Relaxed structures from a DFT study of Gd in place of Hf paired with a vacancy of O at the 180° domain wall on (010) in polar orthorhombic (Pca21) HfO2

They can include metastable forms and reference structures, such as a clean host or a free molecule. Learned potentials proposed many of the starting structures, and made any amorphous part.

The defect with the wall at one place (GdHf55O111, charge +1), relaxed in r2SCAN+rVV10:
167
Lattice="5.0433 5.2312 0 -5.0433 5.2312 0 0.0001 0.0002 35.0619" pbc="T T T"
O -1.223 1.367 0.232
O -3.746 6.478 0.233
O 1.298 6.478 0.233
O -1.223 6.599 0.232
Hf 0.078 2.797 1.145
Hf -2.444 5.05 1.146
Hf 2.599 5.05 1.146
Hf 0.078 8.028 1.145
O -3.089 3.281 2.104
O 1.955 3.281 2.104
O -0.566 4.568 2.104
O -0.566 9.799 2.104
O -0.55 1.953 2.882
O -3.071 5.898 2.882
O 1.972 5.898 2.882
O -0.55 7.184 2.882
Hf 0.107 0.179 3.822
Hf 0.107 5.411 3.822
Hf -2.414 7.673 3.822
Hf 2.629 7.673 3.823
O -1.159 3.859 4.78
O -3.681 3.996 4.78
O 1.362 3.996 4.78
O -1.16 9.089 4.781
O -1.151 1.24 5.207
O -1.151 6.471 5.207
O -3.673 6.616 5.207
O 1.37 6.615 5.208
Hf 0.107 2.795 6.133
Hf -2.415 5.063 6.135
Hf 2.629 5.063 6.135
Hf 0.107 8.025 6.135
O -3.091 3.305 7.125
O 1.95 3.307 7.126
O -0.57 4.552 7.128
O -0.568 9.784 7.125
O -0.555 1.943 7.864
O -3.075 5.917 7.864
O 1.97 5.913 7.867
O -0.553 7.175 7.866
Hf 0.124 0.186 8.809
Hf 0.126 5.41 8.813
Hf -2.398 7.682 8.812
Hf 2.65 7.68 8.809
O -1.141 3.852 9.789
O -3.662 4.005 9.785
O 1.378 4.004 9.794
O -1.144 9.096 9.783
O -1.124 1.245 10.215
O -1.126 6.475 10.206
O -3.649 6.626 10.205
O 1.398 6.626 10.208
Hf 0.128 2.794 11.14
Hf -2.392 5.068 11.123
Hf 2.652 5.072 11.132
Hf 0.134 8.042 11.111
O -3.073 3.312 12.14
O 1.977 3.311 12.127
O -0.535 4.561 12.116
O -0.53 9.799 12.121
O -0.531 1.952 12.913
O -3.055 5.902 12.857
O 2.005 5.926 12.877
O -0.53 7.184 12.853
Hf 0.14 0.178 13.825
Hf 0.134 5.459 13.784
Hf -2.352 7.67 13.781
Hf 2.654 7.697 13.823
O -1.126 3.922 14.744
O -1.15 9.114 14.733
O -3.651 4.01 14.836
O 1.388 4.016 14.756
O -1.104 6.47 15.235
O -3.612 6.638 15.168
O 1.411 6.639 15.208
O -1.093 1.33 15.337
Hf 0.223 2.898 15.96
Hf -2.396 5.059 16.177
Hf 2.65 5.087 16.175
Hf 0.113 8.03 16.161
O -0.637 9.766 17.03
O 1.877 3.359 17.181
O -0.613 4.352 17.211
O -3.161 3.368 17.261
O -3.074 6.033 17.797
O 2.077 5.978 17.914
O -0.515 7.139 17.899
Gd -4.931 5.274 18.903
Hf 0.094 5.36 18.895
Hf -2.41 7.661 18.9
Hf 2.449 7.723 19.035
O -1.151 3.804 19.783
O 1.365 4.012 19.843
O -3.666 3.934 19.997
O -1.205 8.949 19.968
O -1.23 1.324 20.187
O -1.172 6.378 20.225
O 1.288 6.573 20.299
O -3.643 6.658 20.293
Hf 0.094 2.775 21.241
Hf 2.618 5.04 21.263
Hf -2.417 5.064 21.305
Hf 0.065 7.973 21.323
O -3.108 3.27 22.241
O 1.926 3.302 22.22
O -0.582 4.549 22.183
O -0.573 9.804 22.19
O -0.61 1.925 22.943
O -3.135 5.899 22.974
O 1.901 5.896 22.956
O -0.649 7.141 22.979
Hf 0.044 0.169 23.954
Hf 0.048 5.386 23.957
Hf -2.493 7.664 23.964
Hf 2.573 7.651 23.957
O -1.256 3.972 24.848
O 3.783 3.974 24.844
O 1.26 3.853 24.864
O 1.263 9.08 24.858
O 1.289 1.355 25.311
O -1.23 6.469 25.313
O 3.82 6.468 25.308
O 1.29 6.578 25.303
Hf -0.003 8.016 26.25
Hf -0.004 2.787 26.26
Hf -2.525 5.04 26.252
Hf 2.522 5.041 26.255
O -1.878 3.267 27.181
O 0.644 4.561 27.187
O -1.878 8.498 27.181
O 0.641 9.793 27.184
O 0.648 1.94 27.966
O -1.877 5.89 27.965
O 3.17 5.892 27.963
O 0.649 7.17 27.961
Hf -0.003 0.168 28.931
Hf -0.005 5.401 28.931
Hf -2.525 7.663 28.931
Hf 2.517 7.663 28.932
O 1.259 3.852 29.856
O -1.263 3.982 29.855
O 3.78 3.983 29.855
O 1.259 9.082 29.856
O -1.257 1.367 30.292
O -3.778 6.469 30.292
O 1.265 6.469 30.291
O -1.256 6.598 30.292
Hf -0.001 2.788 31.239
Hf -2.522 5.049 31.24
Hf 2.521 5.049 31.24
Hf -0.001 8.019 31.24
O -1.867 3.276 32.183
O -4.39 4.563 32.182
O 0.653 4.563 32.182
O -1.867 8.508 32.183
O 0.667 1.95 32.964
O -1.855 5.891 32.964
O 3.188 5.891 32.964
O 0.667 7.181 32.964
Hf 0.025 0.18 33.916
Hf 0.025 5.411 33.916
Hf -2.497 7.663 33.917
Hf 2.546 7.663 33.917
O -1.196 3.862 34.834
O -3.717 3.983 34.833
O 1.326 3.983 34.833
O -1.196 9.093 34.834
